Relaxed point defects in MgGeAl2As4 (I-42m)

Each is one defect in a periodic cell, named by the atoms that it adds and removes. Nearby atoms may have rearranged, and its site needn't be the most stable one. Unless it was free, the lattice is the bulk crystal's, which may come from another functional.

One Ge vacancy (Al16As32Ge7Mg8), relaxed in r2SCAN:
63
Lattice="-11.601 0 0 0 -11.601 0 17.4015 17.4015 11.2735" pbc="T T T"
Mg 0 -5.801 0
Mg -5.801 0 0
Mg 0 0 0.004
Ge -2.855 -8.746 0.088
Ge -8.746 -2.855 0.088
As -1.575 -1.575 1.32
As 1.575 1.575 1.32
As -7.307 -7.307 1.443
As -4.294 -4.294 1.443
As -1.483 -7.332 1.521
As 1.483 -4.269 1.521
As -7.332 -1.483 1.521
As -4.269 1.483 1.521
Al -0.069 -2.825 2.779
Al -2.825 -0.069 2.779
Al 2.825 0.069 2.779
Al 0.069 2.825 2.779
Al -2.901 -5.776 2.855
Al 2.901 -5.825 2.855
Al -5.776 -2.901 2.855
Al -5.825 2.901 2.855
As 0.937 -0.937 4.047
As -0.937 0.937 4.047
As -1.389 -4.36 4.233
As 4.373 -4.373 4.215
As -4.36 -1.389 4.233
As 4.36 1.389 4.233
As -4.373 4.373 4.215
As 1.389 4.36 4.233
Mg 2.694 -2.694 5.516
Mg -2.694 2.694 5.516
Ge 5.801 0 5.637
Ge 0 5.801 5.637
Ge 5.801 5.801 5.637
Mg -2.694 -2.694 5.758
Mg 2.694 2.694 5.758
As 7.241 1.389 7.041
As 10.212 4.36 7.041
As 1.389 7.241 7.041
As 4.36 10.212 7.041
As 4.373 4.373 7.059
As 7.228 7.228 7.059
As 0.937 0.937 7.227
As 10.664 10.664 7.227
Al 5.825 2.901 8.419
Al 2.901 5.825 8.419
Al 8.7 5.776 8.419
Al 5.776 8.7 8.419
Al 11.532 2.825 8.494
Al 11.67 8.776 8.494
Al 2.825 11.532 8.494
Al 8.776 11.67 8.494
As 7.307 4.294 9.831
As 13.084 4.269 9.752
As 4.294 7.307 9.831
As 10.118 7.332 9.752
As 7.332 10.118 9.752
As 4.269 13.084 9.752
As 13.176 10.026 9.953
As 10.026 13.176 9.953
Ge 8.746 8.746 11.186
Ge 14.456 14.456 11.186
Mg 11.601 11.601 11.269
